Relaxed crystal structures

ZnPt3O7 (R-3), relaxed in r2SCAN:
{"group": "R-3", "cell": {"a": 8.186, "c": 13.635}, "sites": [["Pt", "18f", 0.716, 0.5741, 0.0008], ["Zn", "6c", 0, 0, 0.11], ["O", "18f", 0.5234, 0.6192, 0.0695], ["O", "18f", 0.2522, 0.2044, 0.0757], ["O", "6c", 0, 0, 0.2582]]}

CoTi3O7 (P-1), relaxed in r2SCAN:
{"group": "P-1", "cell": {"a": 5.574, "b": 7.066, "c": 6.88, "alpha": 64.11, "beta": 104.28, "gamma": 108.72}, "sites": [["Ti", "2i", 0.2198, 0.0991, 0.1339], ["Ti", "2i", 0.2326, 0.5959, 0.1392], ["Ti", "2i", 0.7006, 0.2391, 0.4105], ["Co", "2i", 0.6829, 0.7436, 0.3934], ["O", "2i", 0.0985, 0.8468, 0.0317], ["O", "2i", 0.5707, 0.7418, 0.0942], ["O", "2i", 0.8625, 0.4103, 0.1608], ["O", "2i", 0.332, 0.3082, 0.2601], ["O", "2i", 0.5231, 0.989, 0.3284], ["O", "2i", 0.0497, 0.8794, 0.3958], ["O", "2i", 0.2841, 0.5709, 0.4382]]}

CoSn3O7 (P-1), relaxed in r2SCAN:
{"group": "P-1", "cell": {"a": 5.796, "b": 7.316, "c": 7.247, "alpha": 63.82, "beta": 102.42, "gamma": 107.26}, "sites": [["Sn", "2i", 0.2248, 0.087, 0.1334], ["Sn", "2i", 0.2283, 0.5869, 0.1409], ["Sn", "2i", 0.6864, 0.2475, 0.4117], ["Co", "2i", 0.7063, 0.7525, 0.3794], ["O", "2i", 0.1016, 0.8513, 0.0253], ["O", "2i", 0.5781, 0.7389, 0.1081], ["O", "2i", 0.8687, 0.4159, 0.1568], ["O", "2i", 0.3474, 0.31, 0.2585], ["O", "2i", 0.5292, 0.9812, 0.3326], ["O", "2i", 0.0511, 0.884, 0.3918], ["O", "2i", 0.2799, 0.5532, 0.4457]]}

MnTi3O7 (P-1), relaxed in r2SCAN:
{"group": "P-1", "cell": {"a": 5.7, "b": 7.116, "c": 6.839, "alpha": 64.21, "beta": 104.47, "gamma": 108.95}, "sites": [["Ti", "2i", 0.2297, 0.1033, 0.1347], ["Ti", "2i", 0.2262, 0.6056, 0.1327], ["Ti", "2i", 0.6952, 0.243, 0.4093], ["Mn", "2i", 0.7046, 0.7546, 0.3967], ["O", "2i", 0.0947, 0.8483, 0.0278], ["O", "2i", 0.5624, 0.7415, 0.0952], ["O", "2i", 0.8666, 0.4118, 0.1629], ["O", "2i", 0.3361, 0.3109, 0.2607], ["O", "2i", 0.5212, 0.9949, 0.3241], ["O", "2i", 0.0675, 0.8877, 0.397], ["O", "2i", 0.2798, 0.5739, 0.4363]]}

FeTi3O7 (P-1), relaxed in r2SCAN:
{"group": "P-1", "cell": {"a": 5.588, "b": 7.07, "c": 6.895, "alpha": 64.13, "beta": 104.41, "gamma": 108.77}, "sites": [["Ti", "2i", 0.2169, 0.0981, 0.1347], ["Ti", "2i", 0.2321, 0.5945, 0.1383], ["Ti", "2i", 0.6998, 0.2426, 0.4103], ["Fe", "2i", 0.6768, 0.7464, 0.3876], ["O", "2i", 0.0988, 0.8466, 0.033], ["O", "2i", 0.57, 0.7453, 0.0888], ["O", "2i", 0.8607, 0.4107, 0.1602], ["O", "2i", 0.331, 0.3086, 0.2603], ["O", "2i", 0.5225, 0.9879, 0.3289], ["O", "2i", 0.05, 0.8778, 0.3972], ["O", "2i", 0.281, 0.5645, 0.444]]}

Fe3O3(AsO4) (R3m), relaxed in r2SCAN:
{"group": "R3m", "cell": {"a": 8.105, "c": 6.978}, "sites": [["Fe", "9b", 0.7948, 0.2052, 0.733], ["As", "3a", 0, 0, -0.0069], ["O", "3a", 0, 0, 0.2404], ["O", "9b", 0.5387, 0.4613, 0.8454], ["O", "9b", 0.8851, 0.1149, 0.9357]]}

Mn3O3(AsO4) (Cm), relaxed in r2SCAN:
{"group": "Cm", "cell": {"a": 6.105, "b": 8.63, "c": 5.049, "beta": 99.89}, "sites": [["Mn", "2a", 0, 0, 0], ["Mn", "4b", 0.2434, 0.1821, 0.5947], ["As", "2a", 0.5022, 0, 0.1954], ["O", "2a", 0.1263, 0, 0.3818], ["O", "2a", 0.2934, 0, 0.9203], ["O", "2a", 0.7094, 0, 0.0262], ["O", "4b", 0.4702, 0.3148, 0.781], ["O", "4b", 0.4953, 0.1625, 0.3803]]}

Cm3NbO7 (C2221), relaxed in r2SCAN:
{"group": "C222_1", "cell": {"a": 10.775, "b": 7.745, "c": 7.62}, "sites": [["Cm", "4b", 0, 0.5394, 0.25], ["Cm", "8c", 0.2308, 0.2325, 0.0108], ["Nb", "4b", 0, 0.003, 0.25], ["O", "8c", 0.1267, 0.1706, 0.2951], ["O", "8c", 0.121, 0.7981, 0.2722], ["O", "4a", 0.1295, 0.5, 0], ["O", "4a", 0.1378, 0.5, 0.5], ["O", "4a", 0.0618, 0, 0]]}

Cm3TaO7 (C2221), relaxed in r2SCAN:
{"group": "C222_1", "cell": {"a": 10.79, "b": 7.736, "c": 7.617}, "sites": [["Cm", "4b", 0, 0.5371, 0.25], ["Cm", "8c", 0.2315, 0.233, 0.0096], ["Ta", "4b", 0, 0.0023, 0.25], ["O", "8c", 0.1269, 0.1722, 0.2927], ["O", "8c", 0.1205, 0.7994, 0.2733], ["O", "4a", 0.1294, 0.5, 0], ["O", "4a", 0.1376, 0.5, 0.5], ["O", "4a", 0.0593, 0, 0]]}

Cm3TaO7 (Pnma), relaxed in r2SCAN:
{"group": "Pnma", "cell": {"a": 7.572, "b": 10.854, "c": 7.661}, "sites": [["Cm", "4c", -0.0134, 0.25, 0.7936], ["Cm", "8d", 0.2522, 0.4773, 0.0414], ["Ta", "4c", -0.0006, 0.25, 0.2507], ["O", "4c", 0.2536, 0.25, 0.1728], ["O", "8d", 0.2433, 0.3826, 0.771], ["O", "8d", 0.9635, 0.3724, 0.051], ["O", "8d", 0.0429, 0.386, 0.4077]]}

Cm3TaO7 (Ama2), relaxed in r2SCAN:
{"group": "Ama2", "cell": {"a": 7.637, "b": 10.77, "c": 7.719}, "sites": [["Cm", "4a", 0, 0, 0.535], ["Cm", "4b", 0.25, 0.228, 0.2344], ["Cm", "4b", 0.25, 0.236, 0.769], ["Ta", "4a", 0, 0, 0.0005], ["O", "8c", 0.9665, 0.1263, 0.1764], ["O", "8c", 0.9695, 0.1212, 0.8014], ["O", "4b", 0.25, 0.1299, 0.5023], ["O", "4b", 0.25, 0.8634, 0.5026], ["O", "4b", 0.25, 0.0577, -0.0031]]}
